Relaxed surfaces of Zn2GeTe4 (I-4)

Miller indices refer to the conventional cell with roughly a = 6.0 Å, c = 11.8 Å. A slab's termination, or an adsorbate's site, needn't be the most stable one. Unless it was free, the lattice is the bulk crystal's, which may come from another functional.

A (100) slab (4 Ge, 16 Te and 8 Zn atoms), relaxed in r2SCAN+rVV10:
28
Lattice="5.9091 0 0 0 11.8665 0 0 0 26.3579" pbc="T T F"
Te 2.077 7.864 7.19
Te 3.992 9.911 7.279
Ge 2.481 0.111 8.537
Zn 0.115 8.962 8.758
Zn 2.712 6.423 9.255
Te 4.47 1.406 9.898
Te 1.365 4.378 10.043
Te 1.589 10.299 10.399
Te 4.608 7.562 10.493
Zn 2.999 2.819 11.538
Zn 5.762 11.804 11.64
Ge 0.081 5.819 11.827
Te 1.627 7.457 13.142
Te 4.305 10.122 13.138
Te 1.328 1.524 13.216
Te 4.559 4.189 13.22
Ge 2.873 11.752 14.531
Zn 3.101 5.871 14.718
Zn 5.865 8.752 14.82
Te 4.255 1.629 15.865
Te 1.365 4.366 15.959
Te 1.59 10.311 16.314
Te 4.394 7.339 16.46
Zn 0.243 0.49 17.103
Zn 2.839 3.029 17.6
Ge 0.474 6.045 17.821
Te 4.871 3.978 19.079
Te 0.878 1.931 19.168

A (001) slab (6 Ge, 24 Te and 12 Zn atoms), relaxed in r2SCAN+rVV10 with the first 24 atoms held:
42
Lattice="5.9091 0 0 0 11.8182 0 0 0 32.0597" pbc="T T F"
Te 4.342 1.337 11.695
Te 1.568 4.572 11.695
Te 4.342 7.247 11.695
Te 1.568 10.481 11.695
Zn 0 2.955 13.063
Zn 0 8.864 13.063
Te 1.617 1.387 14.431
Te 4.292 4.522 14.431
Te 1.617 7.296 14.431
Te 4.292 10.431 14.431
Zn 0 0 16.03
Ge 2.955 2.955 16.03
Zn 0 5.909 16.03
Ge 2.955 8.864 16.03
Te 4.522 1.617 17.629
Te 1.387 4.292 17.629
Te 4.522 7.526 17.629
Te 1.387 10.201 17.629
Zn 2.955 0 18.996
Zn 2.955 5.909 18.996
Te 1.337 1.568 20.364
Te 4.572 4.342 20.364
Te 1.337 7.477 20.364
Te 4.572 10.251 20.364
Zn 2.953 -0.001 8.413
Te 4.518 4.438 8.434
Te 1.392 7.38 8.434
Te 1.204 1.729 8.493
Te 4.705 10.09 8.494
Ge 0 5.909 10.017
Ge 0 0.001 10.126
Zn 3.059 3.115 10.1
Zn 2.851 8.704 10.1
Zn 2.955 8.863 21.926
Ge 5.825 0.124 21.976
Zn 2.954 2.955 22.034
Ge 0.083 5.785 21.976
Te 4.418 1.431 23.622
Te 1.491 4.479 23.622
Te 4.218 7.088 23.568
Te 1.691 10.64 23.567
Zn 0.001 8.863 23.666

A (103) slab (4 Ge, 16 Te and 8 Zn atoms), relaxed in r2SCAN+rVV10 with the first 12 atoms held:
28
Lattice="5.9091 0 0 -2.9545 10.6662 0 0 0 26.6501" pbc="T T F"
Ge 0 3.3 10.874
Te 4.342 5.301 11.458
Zn 0 7.406 11.695
Te -1.617 9.47 11.96
Zn 2.955 0.845 12.517
Te 1.568 3.078 12.946
Te 1.617 6.864 13.704
Ge 2.955 9.056 14.161
Te 4.342 0.391 14.745
Zn 0 2.495 14.982
Te 4.292 4.559 15.247
Zn 0 6.601 15.804
Te -1.569 6.17 7.014
Te -1.412 10.324 7.517
Ge -0.411 8.108 8.035
Te 1.308 3.706 8.606
Zn 2.665 1.523 8.901
Zn 2.965 5.694 9.24
Te 1.569 8.018 9.634
Te 4.646 1.043 10.411
Te -1.324 8.877 16.205
Te 1.63 1.93 16.956
Ge 2.948 4.151 17.495
Zn 2.592 8.425 17.804
Te 1.354 6.154 18.022
Zn 5.392 1.686 18.527
Te 1.303 10.156 19.028
Te 4.339 3.802 19.568

A (112) slab (4 Ge, 16 Te and 8 Zn atoms), relaxed in r2SCAN+rVV10 with the first 14 atoms held:
28
Lattice="7.2569 0 0 0 8.3567 0 0 0 25.5623" pbc="T T F"
Te 3.638 6.303 10.546
Te 0.084 0.163 10.841
Te 3.45 2.054 10.812
Te 0.124 4.016 10.784
Ge 4.851 0 11.6
Zn 4.851 4.178 11.6
Zn 1.223 6.268 11.6
Te 1.232 2.124 13.962
Te 1.044 6.232 14.229
Te 4.975 8.194 14.2
Te 4.935 4.341 14.257
Zn 2.445 0 15.016
Zn 6.074 2.089 15.016
Ge 2.445 4.178 15.016
Te 6.203 6.001 7.146
Te 6.276 1.867 7.165
Te 2.66 3.994 7.373
Te 2.799 7.77 7.905
Ge 0.201 4.009 8.146
Zn 3.838 1.817 8.223
Zn 0.164 8.04 8.228
Te 6.119 6.578 17.44
Te 2.437 0.349 17.648
Te 5.899 2.131 17.663
Te 2.559 4.117 17.66
Zn 7.227 4.304 17.749
Zn 3.584 6.473 17.794
Ge 0.055 0.162 18.923

A (101) slab (6 Ge, 24 Te and 12 Zn atoms), relaxed in r2SCAN+rVV10 with the first 20 atoms held:
42
Lattice="7.2569 0 0 -2.4452 10.7943 0 0 0 30.8636" pbc="T T F"
Te 0.124 1.463 12.42
Te 2.53 6.86 12.42
Zn 4.851 1.072 13.154
Zn 0 6.47 13.154
Te 3.638 3.384 13.683
Te -1.213 8.781 13.683
Zn 1.223 2.69 14.477
Zn 3.628 8.087 14.477
Te 0.084 4.914 15.315
Te 2.49 10.311 15.315
Ge 4.851 4.307 15.799
Ge 0 9.704 15.799
Te 1.044 0.999 16.49
Te 3.45 6.396 16.49
Te 4.975 2.536 17.709
Te 0.124 7.933 17.709
Zn 2.445 2.145 18.444
Zn 4.851 7.542 18.444
Te 1.232 4.456 18.973
Te 3.638 9.853 18.973
Te 2.685 0.007 7.193
Zn 0.431 0.28 8.305
Te 6.094 2.309 8.358
Te 1.242 7.804 8.363
Zn 3.633 1.533 9.124
Zn -0.873 7.162 9.631
Te 2.501 3.829 9.772
Te 4.828 9.184 10.028
Ge 0.132 3.22 10.477
Ge 2.333 8.688 10.575
Te 5.862 5.244 11.202
Te 0.986 10.785 11.253
Zn 6.157 3.67 19.806
Zn 1.194 9.157 19.845
Te 4.815 5.921 20.535
Te 2.601 0.694 20.629
Ge 0.079 0.095 21.067
Ge 2.34 4.954 21.324
Te 5.945 2.107 21.829
Te 1.137 7.387 21.845
Zn 3.633 7.86 22.031
Te -2.093 9.458 23.189
